Relaxed structures: Fm-3m LaMg3(111) on Fm-3m Cu(111)

3 cells of LaMg3(111) on 13 of Cu(111), with [11-2] along [3-41]; the film is strained by −0.5% and −0.5% in the plane and +0.5% along its normal. The learned potential PET-MAD placed the film on the substrate, for up to three pairs of terminations. DFT then relaxed up to 6 Å on each side of the interface, with the rest of the substrate held and the rest of the film rigid, and the same atoms of each slab alone.

The interface (78 Cu, 9 La and 27 Mg atoms), relaxed in r2SCAN+rVV10:
114
Lattice="-2.5239 8.7432 0 -6.3098 -6.5574 0 0 0 38.4" pbc="T T F"
Cu -6.309 -3.648 7.17
Cu -3.785 -3.648 7.17
Cu -7.571 -1.462 7.17
Cu -5.047 -1.462 7.17
Cu -2.523 -1.462 7.17
Cu -6.309 0.724 7.17
Cu -3.785 0.724 7.17
Cu -1.261 0.724 7.17
Cu -7.571 2.909 7.17
Cu -5.047 2.909 7.17
Cu -2.523 2.909 7.17
Cu -3.785 5.095 7.17
Cu -2.523 7.281 7.17
Cu -6.31 -5.106 9.198
Cu -5.048 -2.92 9.198
Cu -6.31 -0.734 9.198
Cu -3.786 -0.734 9.198
Cu -1.262 -0.734 9.198
Cu -7.572 1.452 9.198
Cu -5.048 1.452 9.198
Cu -2.524 1.452 9.198
Cu -6.31 3.638 9.198
Cu -3.786 3.638 9.198
Cu -1.262 3.638 9.198
Cu -5.048 5.823 9.198
Cu -2.524 5.823 9.198
Cu -5.043 -4.369 11.23
Cu -6.305 -2.184 11.23
Cu -3.781 -2.184 11.23
Cu -7.567 0.002 11.23
Cu -5.043 0.002 11.23
Cu -2.519 0.002 11.23
Cu -8.829 2.188 11.23
Cu -6.305 2.188 11.23
Cu -3.781 2.188 11.23
Cu -1.257 2.188 11.23
Cu -5.043 4.374 11.23
Cu -2.519 4.374 11.23
Cu -3.781 6.559 11.23
Cu -6.31 -3.613 13.265
Cu -3.766 -3.644 13.288
Cu -2.542 -1.456 13.294
Cu -7.584 -1.439 13.283
Cu -5.048 -1.442 13.282
Cu -6.306 0.743 13.263
Cu -3.783 0.725 13.286
Cu -1.247 0.73 13.27
Cu -7.559 2.934 13.281
Cu -5.048 2.923 13.283
Cu -2.533 2.917 13.271
Cu -3.78 5.137 13.288
Cu -2.523 7.296 13.287
Cu -6.304 -5.013 15.28
Cu -4.998 -2.904 15.278
Cu -6.33 -0.669 15.292
Cu -1.308 -0.74 15.298
Cu -2.488 1.433 15.289
Cu -7.551 1.483 15.3
Cu -5.068 1.467 15.307
Cu -3.804 3.726 15.283
Cu -1.327 3.656 15.299
Cu -3.817 -0.71 15.401
Cu -6.303 3.656 15.384
Cu -5.053 5.861 15.4
Cu -2.526 5.875 15.405
Cu -6.292 -2.161 17.107
Cu -0.022 0.066 17.118
Cu -3.745 2.244 17.123
Cu -5.061 -4.336 17.463
Cu -3.809 -2.169 17.507
Cu -5.052 0.049 17.516
Cu -7.567 0.058 17.534
Cu -2.524 0.066 17.495
Cu -6.295 2.237 17.512
Cu -1.257 2.23 17.494
Cu -4.99 4.402 17.477
Cu -2.49 4.403 17.489
Cu -3.795 6.642 17.497
La -6.399 -1.975 19.715
La -3.963 2.073 19.736
La -8.629 2.203 19.726
Mg -6.303 4.568 19.78
Mg -3.042 -1.115 19.859
Mg -3.256 5.45 19.855
Mg -6.351 0.702 21.964
Mg -1.311 2.197 21.995
Mg -5.09 5.798 22.117
Mg -5.459 -2.21 22.805
Mg -4.266 2.95 22.836
Mg -3.026 7.956 22.779
La -3.404 0.022 23.713
La -7.223 3.592 23.718
La -2.105 5.084 23.725
Mg -6.36 0.718 25.02
Mg -1.312 2.176 25.02
Mg -5.098 5.819 25.02
Mg -5.519 -2.195 26.089
Mg -4.257 2.905 26.089
Mg -2.995 8.005 26.089
Mg -3.421 -0.011 27.062
Mg -7.207 3.632 27.062
Mg -2.159 5.089 27.062
La -6.369 0.721 28.279
La -1.321 2.178 28.279
La -5.107 5.821 28.279
Mg -5.522 -2.195 29.847
Mg -4.26 2.905 29.847
Mg -2.998 8.005 29.847
Mg -3.418 -0.009 30.111
Mg -7.204 3.634 30.111
Mg -2.156 5.091 30.111
Mg -6.366 0.723 31.362
Mg -1.318 2.18 31.362
Mg -5.104 5.823 31.362

The strained slab of Fm-3m LaMg3(111) alone (9 La and 27 Mg atoms), relaxed in r2SCAN+rVV10:
36
Lattice="-2.5239 8.7432 0 -6.3098 -6.5574 0 0 0 25.6" pbc="T T F"
La -5.539 -2.082 6.878
La -4.337 2.865 6.879
La -2.914 7.99 6.878
Mg -3.369 0.006 8.031
Mg -7.245 3.716 8.027
Mg -2.209 5.06 8.027
Mg -6.343 0.733 9.018
Mg -1.301 2.192 9.014
Mg -5.086 5.834 9.011
Mg -5.491 -2.194 10.092
Mg -4.221 2.921 10.092
Mg -2.976 8.02 10.098
La -3.395 0 11.209
La -7.16 3.632 11.212
La -2.113 5.108 11.211
Mg -6.347 0.732 12.354
Mg -1.299 2.189 12.354
Mg -5.085 5.832 12.354
Mg -5.506 -2.182 13.424
Mg -4.244 2.919 13.424
Mg -2.982 8.019 13.424
Mg -3.408 0.002 14.397
Mg -7.194 3.645 14.397
Mg -2.146 5.103 14.397
La -6.356 0.734 15.614
La -1.308 2.191 15.614
La -5.094 5.834 15.614
Mg -5.51 -2.182 17.181
Mg -4.248 2.919 17.181
Mg -2.986 8.019 17.181
Mg -3.406 0.005 17.445
Mg -7.192 3.648 17.445
Mg -2.144 5.105 17.445
Mg -6.353 0.737 18.697
Mg -1.305 2.194 18.697
Mg -5.091 5.837 18.697

The interface (78 Cu, 9 La and 27 Mg atoms), relaxed in r2SCAN+rVV10:
114
Lattice="-2.5239 8.7432 0 -6.3098 -6.5574 0 0 0 38.4" pbc="T T F"
Cu -6.309 -3.648 7.576
Cu -3.785 -3.648 7.576
Cu -7.571 -1.462 7.576
Cu -5.047 -1.462 7.576
Cu -2.523 -1.462 7.576
Cu -6.309 0.724 7.576
Cu -3.785 0.724 7.576
Cu -1.261 0.724 7.576
Cu -7.571 2.909 7.576
Cu -5.047 2.909 7.576
Cu -2.523 2.909 7.576
Cu -3.785 5.095 7.576
Cu -2.523 7.281 7.576
Cu -6.31 -5.106 9.604
Cu -5.048 -2.92 9.604
Cu -6.31 -0.734 9.604
Cu -3.786 -0.734 9.604
Cu -1.262 -0.734 9.604
Cu -7.572 1.452 9.604
Cu -5.048 1.452 9.604
Cu -2.524 1.452 9.604
Cu -6.31 3.638 9.604
Cu -3.786 3.638 9.604
Cu -1.262 3.638 9.604
Cu -5.048 5.823 9.604
Cu -2.524 5.823 9.604
Cu -5.043 -4.369 11.636
Cu -6.305 -2.184 11.636
Cu -3.781 -2.184 11.636
Cu -7.567 0.002 11.636
Cu -5.043 0.002 11.636
Cu -2.519 0.002 11.636
Cu -8.829 2.188 11.636
Cu -6.305 2.188 11.636
Cu -3.781 2.188 11.636
Cu -1.257 2.188 11.636
Cu -5.043 4.374 11.636
Cu -2.519 4.374 11.636
Cu -3.781 6.559 11.636
Cu -6.312 -3.632 13.69
Cu -3.794 -3.632 13.691
Cu -7.57 -1.443 13.675
Cu -5.045 -1.445 13.695
Cu -2.529 -1.44 13.694
Cu -6.314 0.746 13.684
Cu -3.791 0.735 13.695
Cu -1.256 0.737 13.688
Cu -7.574 2.928 13.678
Cu -5.054 2.923 13.69
Cu -2.526 2.915 13.679
Cu -3.797 5.114 13.676
Cu -2.529 7.298 13.694
Cu -6.304 -5.07 15.743
Cu -5.073 -2.889 15.746
Cu -6.314 -0.663 15.714
Cu -1.27 -0.717 15.746
Cu -2.504 1.449 15.726
Cu -7.595 1.497 15.738
Cu -5.049 1.49 15.746
Cu -6.326 3.656 15.737
Cu -3.779 3.683 15.698
Cu -1.302 3.678 15.709
Cu -5.098 5.848 15.723
Cu -2.529 5.82 15.71
Cu -3.802 -0.706 15.781
Cu -6.395 -2.044 17.67
Cu -3.641 2.255 17.677
Cu -3.817 6.461 17.671
Cu -6.305 -6.475 17.839
Cu -4.998 -4.353 17.834
Cu -7.653 0.052 17.755
Cu -6.334 2.203 17.812
Cu -1.198 2.303 17.758
Cu -4.998 4.328 17.752
Cu -3.819 -2.15 17.888
Cu -2.492 -0.008 17.882
Cu -5.021 0.082 17.883
Cu -2.513 4.412 18.697
Mg -5.893 -2.99 19.839
Mg -4.748 2.255 19.836
Mg -3.308 7.39 19.843
La -6.735 -0.051 20.498
La -1.783 1.522 20.507
La -5.43 5.184 20.499
Mg -7.591 2.941 21.59
Mg -3.8 -0.7 21.673
Mg -2.541 4.403 21.658
Mg -5.882 -2.905 22.826
Mg -4.635 2.212 22.824
Mg -3.352 7.32 22.828
Mg -6.715 0.015 23.776
Mg -1.67 1.48 23.778
Mg -5.448 5.119 23.779
La -3.767 -0.711 24.914
La -7.553 2.932 24.914
La -2.505 4.39 24.914
Mg -5.869 -2.897 26.01
Mg -4.607 2.203 26.01
Mg -3.345 7.303 26.01
Mg -6.713 0.018 27.082
Mg -1.665 1.475 27.082
Mg -5.451 5.118 27.082
Mg -3.77 -0.705 28.054
Mg -7.556 2.938 28.054
Mg -2.508 4.395 28.054
La -5.875 -2.889 29.288
La -4.613 2.211 29.288
La -3.351 7.311 29.288
Mg -6.715 0.023 30.465
Mg -1.668 1.48 30.465
Mg -5.453 5.123 30.465
Mg -3.772 -0.706 31.026
Mg -7.558 2.937 31.026
Mg -2.51 4.394 31.026

The strained slab of Fm-3m LaMg3(111) alone (9 La and 27 Mg atoms), relaxed in r2SCAN+rVV10:
36
Lattice="-2.5239 8.7432 0 -6.3098 -6.5574 0 0 0 25.6" pbc="T T F"
Mg -5.925 -2.89 6.964
Mg -4.664 2.209 6.97
Mg -3.4 7.309 6.969
La -6.774 0.024 8.028
La -1.725 1.483 8.025
La -5.513 5.126 8.026
Mg -3.838 -0.7 9.074
Mg -7.625 2.942 9.074
Mg -2.579 4.399 9.074
Mg -5.909 -2.895 10.206
Mg -4.647 2.205 10.207
Mg -3.385 7.305 10.207
Mg -6.756 0.02 11.258
Mg -1.708 1.478 11.256
Mg -5.494 5.121 11.257
La -3.809 -0.709 12.344
La -7.595 2.934 12.344
La -2.547 4.392 12.344
Mg -5.911 -2.895 13.44
Mg -4.649 2.205 13.44
Mg -3.387 7.305 13.44
Mg -6.755 0.02 14.512
Mg -1.707 1.477 14.512
Mg -5.493 5.12 14.512
Mg -3.812 -0.703 15.484
Mg -7.598 2.94 15.484
Mg -2.55 4.397 15.484
La -5.917 -2.887 16.718
La -4.655 2.213 16.718
La -3.393 7.313 16.718
Mg -6.758 0.025 17.895
Mg -1.71 1.482 17.895
Mg -5.496 5.125 17.895
Mg -3.815 -0.704 18.456
Mg -7.601 2.939 18.456
Mg -2.553 4.396 18.456

The interface (78 Cu, 9 La and 27 Mg atoms), relaxed in r2SCAN+rVV10:
114
Lattice="-2.5239 8.7432 0 -6.3098 -6.5574 0 0 0 38.4" pbc="T T F"
Cu -6.309 -3.648 7.324
Cu -3.785 -3.648 7.324
Cu -7.571 -1.462 7.324
Cu -5.047 -1.462 7.324
Cu -2.523 -1.462 7.324
Cu -6.309 0.724 7.324
Cu -3.785 0.724 7.324
Cu -1.261 0.724 7.324
Cu -7.571 2.909 7.324
Cu -5.047 2.909 7.324
Cu -2.523 2.909 7.324
Cu -3.785 5.095 7.324
Cu -2.523 7.281 7.324
Cu -6.31 -5.106 9.351
Cu -5.048 -2.92 9.351
Cu -6.31 -0.734 9.351
Cu -3.786 -0.734 9.351
Cu -1.262 -0.734 9.351
Cu -7.572 1.452 9.351
Cu -5.048 1.452 9.351
Cu -2.524 1.452 9.351
Cu -6.31 3.638 9.351
Cu -3.786 3.638 9.351
Cu -1.262 3.638 9.351
Cu -5.048 5.823 9.351
Cu -2.524 5.823 9.351
Cu -5.043 -4.369 11.384
Cu -6.305 -2.184 11.384
Cu -3.781 -2.184 11.384
Cu -7.567 0.002 11.384
Cu -5.043 0.002 11.384
Cu -2.519 0.002 11.384
Cu -8.829 2.188 11.384
Cu -6.305 2.188 11.384
Cu -3.781 2.188 11.384
Cu -1.257 2.188 11.384
Cu -5.043 4.374 11.384
Cu -2.519 4.374 11.384
Cu -3.781 6.559 11.384
Cu -3.79 -3.639 13.44
Cu -5.039 -1.453 13.418
Cu -7.578 -1.448 13.442
Cu -2.526 -1.446 13.444
Cu -6.325 0.737 13.422
Cu -3.786 0.761 13.42
Cu -7.571 2.931 13.449
Cu -5.049 2.932 13.444
Cu -2.519 2.934 13.441
Cu -3.791 5.113 13.417
Cu -2.536 7.301 13.439
Cu -6.317 -3.632 13.451
Cu -1.262 0.735 13.454
Cu -6.263 -0.739 15.44
Cu -3.791 -0.629 15.438
Cu -6.313 -5.079 15.5
Cu -5.038 -2.909 15.479
Cu -1.293 -0.719 15.538
Cu -7.613 1.484 15.477
Cu -5.112 1.462 15.456
Cu -2.517 1.514 15.486
Cu -6.296 3.659 15.529
Cu -3.787 3.702 15.474
Cu -1.264 3.694 15.533
Cu -5.032 5.831 15.471
Cu -2.57 5.84 15.468
Cu -3.682 -2.02 17.337
Cu -7.531 -0.101 17.326
Cu -3.928 2.263 17.365
Cu -5.032 -4.365 17.57
Cu -6.215 -2.166 17.602
Cu -0.042 0.046 17.596
Cu -2.535 0.132 17.592
Cu -6.383 2.177 17.589
Cu -1.211 2.261 17.57
Cu -5.053 0.051 17.702
Cu -5.058 4.433 17.684
Cu -2.517 4.382 17.682
Cu -3.755 6.603 17.704
Mg -4.201 -2.837 19.514
Mg -7.836 0.758 19.515
Mg -2.907 2.1 19.522
Mg -6.24 -5.094 20.147
Mg -2.044 -0.74 20.239
Mg -5.798 2.923 20.242
Mg -3.723 5.105 20.248
Mg -7.11 -2.161 20.268
Mg -4.978 0 21.073
La -4.119 -3.036 22.604
La -8.042 0.758 22.603
La -2.786 2.269 22.608
Mg -7.014 -2.1 23.666
Mg -2.141 -0.714 23.656
Mg -5.787 2.805 23.661
Mg -6.226 -5.106 24.726
Mg -4.964 -0.006 24.726
Mg -3.702 5.095 24.726
Mg -4.123 -2.919 25.798
Mg -7.909 0.724 25.798
Mg -2.861 2.181 25.798
La -7.07 -2.189 26.849
La -2.022 -0.732 26.849
La -5.808 2.911 26.849
Mg -6.228 -5.105 27.993
Mg -4.966 -0.005 27.993
Mg -3.704 5.095 27.993
Mg -4.124 -2.913 29.062
Mg -7.91 0.73 29.062
Mg -2.862 2.187 29.062
Mg -7.072 -2.186 29.996
Mg -2.024 -0.729 29.996
Mg -5.81 2.914 29.996
La -6.233 -5.097 31.197
La -4.971 0.003 31.197
La -3.709 5.103 31.197

The strained slab of Fm-3m LaMg3(111) alone (9 La and 27 Mg atoms), relaxed in r2SCAN+rVV10:
36
Lattice="-2.5239 8.7432 0 -6.3098 -6.5574 0 0 0 25.6" pbc="T T F"
Mg -4.133 -2.927 6.947
Mg -7.918 0.718 6.946
Mg -2.87 2.173 6.946
Mg -7.061 -2.202 8.123
Mg -2.014 -0.745 8.123
Mg -5.8 2.897 8.123
Mg -6.22 -5.117 8.422
Mg -4.958 -0.016 8.422
Mg -3.696 5.084 8.413
La -4.11 -2.932 9.989
La -7.899 0.709 9.989
La -2.85 2.17 9.989
Mg -7.072 -2.2 11.181
Mg -2.026 -0.74 11.18
Mg -5.813 2.899 11.18
Mg -6.227 -5.117 12.212
Mg -4.965 -0.017 12.212
Mg -3.703 5.084 12.212
Mg -4.124 -2.93 13.283
Mg -7.91 0.713 13.283
Mg -2.862 2.17 13.283
La -7.072 -2.2 14.334
La -2.024 -0.743 14.334
La -5.81 2.9 14.334
Mg -6.229 -5.116 15.479
Mg -4.967 -0.016 15.479
Mg -3.705 5.084 15.479
Mg -4.126 -2.924 16.548
Mg -7.912 0.719 16.548
Mg -2.864 2.176 16.548
Mg -7.074 -2.197 17.482
Mg -2.026 -0.74 17.482
Mg -5.812 2.903 17.482
La -6.234 -5.108 18.683
La -4.973 -0.008 18.683
La -3.711 5.092 18.683
